Relaxed structures: I4/m Nb5Se4(110) on Fm-3m Al(111)

5 cells of Nb5Se4(110) on 18 of Al(111), with [1-1-1] along [2-31]; the film is strained by +3.2% and −0.9% in the plane and −0.6% along its normal. The learned potential PET-MAD placed the film on the substrate, for up to three pairs of terminations. DFT then relaxed up to 6 Å on each side of the interface, with the rest of the substrate held and the rest of the film rigid, and the same atoms of each slab alone.

The interface (108 Al, 50 Nb and 40 Se atoms), relaxed in r2SCAN+rVV10:
198
Lattice="-1.4063 7.3076 0 -16.8762 0 0 0 0 40.32" pbc="T T F"
Al -15.472 0.803 7.4
Al -12.659 0.803 7.4
Al -9.846 0.803 7.4
Al -7.034 0.803 7.4
Al -4.221 0.803 7.4
Al -1.408 0.803 7.4
Al -16.878 3.239 7.4
Al -14.065 3.239 7.4
Al -11.252 3.239 7.4
Al -8.44 3.239 7.4
Al -5.627 3.239 7.4
Al -2.814 3.239 7.4
Al -15.472 5.675 7.4
Al -12.659 5.675 7.4
Al -9.846 5.675 7.4
Al -7.034 5.675 7.4
Al -4.221 5.675 7.4
Al -1.408 5.675 7.4
Al -16.875 1.62 9.719
Al -14.062 1.62 9.719
Al -11.249 1.62 9.719
Al -8.437 1.62 9.719
Al -5.624 1.62 9.719
Al -2.811 1.62 9.719
Al -15.468 4.056 9.719
Al -12.655 4.056 9.719
Al -9.843 4.056 9.719
Al -7.03 4.056 9.719
Al -4.217 4.056 9.719
Al -1.405 4.056 9.719
Al -16.875 6.492 9.719
Al -14.062 6.492 9.719
Al -11.249 6.492 9.719
Al -8.437 6.492 9.719
Al -5.624 6.492 9.719
Al -2.811 6.492 9.719
Al -14.063 0 12.015
Al -11.251 0 12.015
Al -8.438 0 12.015
Al -5.625 0 12.015
Al -2.813 0 12.015
Al 0 0 12.015
Al -15.47 2.436 12.015
Al -12.657 2.436 12.015
Al -9.844 2.436 12.015
Al -7.032 2.436 12.015
Al -4.219 2.436 12.015
Al -1.406 2.436 12.015
Al -16.876 4.872 12.015
Al -14.064 4.872 12.015
Al -11.251 4.872 12.015
Al -8.438 4.872 12.015
Al -5.625 4.872 12.015
Al -2.813 4.872 12.015
Al -15.47 0.812 14.312
Al -12.657 0.812 14.312
Al -9.844 0.812 14.312
Al -7.032 0.812 14.312
Al -4.219 0.812 14.312
Al -1.406 0.812 14.312
Al -16.876 3.248 14.312
Al -14.063 3.248 14.312
Al -11.251 3.248 14.312
Al -8.438 3.248 14.312
Al -5.625 3.248 14.312
Al -2.813 3.248 14.312
Al -15.47 5.684 14.312
Al -12.657 5.684 14.312
Al -9.844 5.684 14.312
Al -7.032 5.684 14.312
Al -4.219 5.684 14.312
Al -1.406 5.684 14.312
Al -16.866 1.617 16.576
Al -14.059 1.626 16.595
Al -11.246 1.628 16.614
Al -8.419 1.63 16.639
Al -2.835 1.624 16.629
Al -9.834 4.032 16.601
Al -15.484 4.079 16.64
Al -7.005 4.055 16.596
Al -1.405 4.07 16.635
Al -16.863 6.5 16.628
Al -11.266 6.482 16.616
Al -8.428 6.486 16.588
Al -5.631 6.498 16.594
Al -2.815 6.488 16.585
Al -5.648 1.64 16.674
Al -12.672 4.054 16.655
Al -4.213 4.055 16.654
Al -14.089 6.492 16.692
Al -16.863 0.002 18.809
Al -1.37 2.411 18.829
Al -8.408 4.83 18.809
Al -9.812 7.292 18.823
Al -11.226 0.038 18.918
Al -5.605 0.043 18.941
Al -15.41 2.415 18.869
Al -12.613 2.415 18.93
Al -11.263 4.873 18.911
Al -5.638 4.872 18.912
Al -4.188 7.241 18.859
Al -9.759 2.434 18.979
Al -4.148 2.476 18.968
Al -16.93 4.832 19.028
Al -14.074 4.947 19.029
Al -2.799 4.9 19.011
Al -15.508 7.272 19.056
Al -6.986 2.401 19.173
Se -2.609 0.875 21.37
Se -16.386 2.331 21.406
Nb -1.936 3.491 21.361
Se -13.211 3.607 21.354
Se -10.21 5.362 21.382
Se -7.075 6.686 21.445
Nb -7.996 0.702 21.47
Nb -5.104 2.034 21.522
Nb -15.579 4.958 21.493
Nb -12.726 6.24 21.474
Se -10.457 1.548 22.129
Se -1.17 5.957 22.139
Se -13.566 0.157 22.157
Se -7.414 3.164 22.192
Se -4.273 4.536 22.152
Nb -0.754 0.872 23.256
Nb -14.502 2.354 23.269
Nb -11.416 3.838 23.276
Nb -8.364 5.31 23.286
Nb -5.202 6.774 23.276
Nb -6.341 0.838 23.728
Nb -3.255 2.308 23.711
Nb -17.034 3.751 23.704
Nb -13.932 5.197 23.737
Nb -10.863 6.693 23.711
Nb -11.95 0.753 24.224
Nb -8.868 2.225 24.221
Nb -5.764 3.684 24.236
Nb -2.659 5.162 24.216
Nb -16.463 6.594 24.211
Se -2.202 0.039 25.324
Se -16.001 1.506 25.288
Se -12.894 2.962 25.307
Se -9.808 4.419 25.323
Se -6.712 5.894 25.297
Nb -4.578 1.091 25.945
Nb -1.484 2.553 25.945
Nb -15.266 4.014 25.945
Nb -12.172 5.476 25.945
Nb -9.078 6.937 25.945
Se -10.091 0.783 26.075
Se -6.997 2.245 26.075
Se -3.903 3.706 26.075
Se -17.686 5.168 26.075
Se -14.592 6.629 26.075
Se -4.136 0.129 28.32
Se -1.042 1.591 28.32
Se -14.824 3.052 28.32
Se -11.73 4.514 28.32
Se -8.636 5.975 28.32
Nb -6.551 1.285 28.452
Nb -3.457 2.746 28.452
Nb -17.239 4.208 28.452
Nb -14.145 5.669 28.452
Nb -11.051 7.131 28.452
Se -12.027 0.89 29.086
Se -8.932 2.351 29.086
Se -5.839 3.813 29.086
Se -2.745 5.274 29.086
Se -16.527 6.736 29.086
Nb -2.289 0.2 30.296
Nb -16.072 1.661 30.296
Nb -12.978 3.123 30.296
Nb -9.884 4.584 30.296
Nb -6.79 6.046 30.296
Nb -7.92 0.16 30.6
Nb -4.826 1.622 30.6
Nb -1.732 3.083 30.6
Nb -15.514 4.545 30.6
Nb -12.421 6.006 30.6
Nb -13.504 0.031 31.133
Nb -10.41 1.492 31.133
Nb -7.316 2.954 31.133
Nb -4.223 4.415 31.133
Nb -18.005 5.877 31.133
Se -0.599 0.64 32.413
Se -14.381 2.102 32.413
Se -11.287 3.563 32.413
Se -8.193 5.025 32.413
Se -5.099 6.487 32.413
Nb -6.08 0.262 32.568
Nb -2.986 1.724 32.568
Nb -16.768 3.185 32.568
Nb -13.674 4.647 32.568
Nb -10.58 6.108 32.568
Se -8.476 1.371 33.015
Se -5.382 2.833 33.015
Se -2.288 4.294 33.015
Se -16.071 5.755 33.015
Se -12.977 7.217 33.015

The strained slab of I4/m Nb5Se4(110) alone (50 Nb and 40 Se atoms), relaxed in r2SCAN+rVV10:
90
Lattice="-1.4063 7.3076 0 -16.8762 0 0 0 0 25.6" pbc="T T F"
Se -2.684 1.062 6.925
Se -16.473 2.519 6.937
Se -13.378 3.989 6.924
Se -10.28 5.445 6.923
Se -7.189 6.919 6.931
Nb -8.187 0.699 7.431
Nb -5.072 2.183 7.434
Nb -2.005 3.63 7.433
Nb -15.782 5.085 7.433
Nb -12.673 6.551 7.431
Se -13.659 0.324 7.5
Se -10.572 1.794 7.493
Se -7.475 3.247 7.497
Se -4.386 4.729 7.462
Se -1.29 6.176 7.47
Nb -0.766 0.932 8.825
Nb -14.524 2.412 8.821
Nb -11.45 3.873 8.822
Nb -8.349 5.33 8.819
Nb -5.242 6.803 8.823
Nb -6.316 0.785 9.403
Nb -3.216 2.235 9.412
Nb -17.006 3.696 9.408
Nb -13.914 5.167 9.403
Nb -10.816 6.627 9.405
Nb -11.944 0.726 9.65
Nb -8.858 2.185 9.65
Nb -5.747 3.651 9.641
Nb -2.667 5.103 9.633
Nb -16.458 6.562 9.644
Se -2.208 0.035 10.873
Se -15.99 1.504 10.854
Se -12.896 2.965 10.866
Se -9.803 4.426 10.86
Se -6.711 5.891 10.854
Nb -4.596 1.119 11.554
Nb -1.502 2.581 11.554
Nb -15.284 4.042 11.554
Nb -12.19 5.504 11.554
Nb -9.097 6.965 11.554
Se -10.11 0.811 11.684
Se -7.015 2.273 11.684
Se -3.922 3.734 11.684
Se -17.704 5.196 11.684
Se -14.61 6.657 11.684
Se -4.154 0.157 13.929
Se -1.06 1.619 13.929
Se -14.842 3.08 13.929
Se -11.748 4.542 13.929
Se -8.654 6.003 13.929
Nb -6.569 1.313 14.061
Nb -3.475 2.774 14.061
Nb -17.257 4.236 14.061
Nb -14.163 5.697 14.061
Nb -11.069 7.159 14.061
Se -12.045 0.918 14.695
Se -8.951 2.379 14.695
Se -5.857 3.841 14.695
Se -2.763 5.302 14.695
Se -16.545 6.764 14.695
Nb -2.308 0.228 15.904
Nb -16.09 1.689 15.904
Nb -12.996 3.151 15.904
Nb -9.902 4.612 15.904
Nb -6.808 6.074 15.904
Nb -7.939 0.188 16.208
Nb -4.845 1.65 16.208
Nb -1.75 3.111 16.208
Nb -15.533 4.573 16.208
Nb -12.439 6.034 16.208
Nb -13.523 0.059 16.742
Nb -10.429 1.52 16.742
Nb -7.335 2.982 16.742
Nb -4.241 4.443 16.742
Nb -1.147 5.905 16.742
Se -0.617 0.669 18.021
Se -14.399 2.13 18.021
Se -11.305 3.592 18.021
Se -8.211 5.053 18.021
Se -5.117 6.515 18.021
Nb -6.098 0.29 18.177
Nb -3.004 1.752 18.177
Nb -16.786 3.213 18.177
Nb -13.692 4.675 18.177
Nb -10.598 6.136 18.177
Se -8.495 1.399 18.624
Se -5.401 2.861 18.624
Se -2.307 4.322 18.624
Se -16.089 5.784 18.624
Se -12.995 7.245 18.624
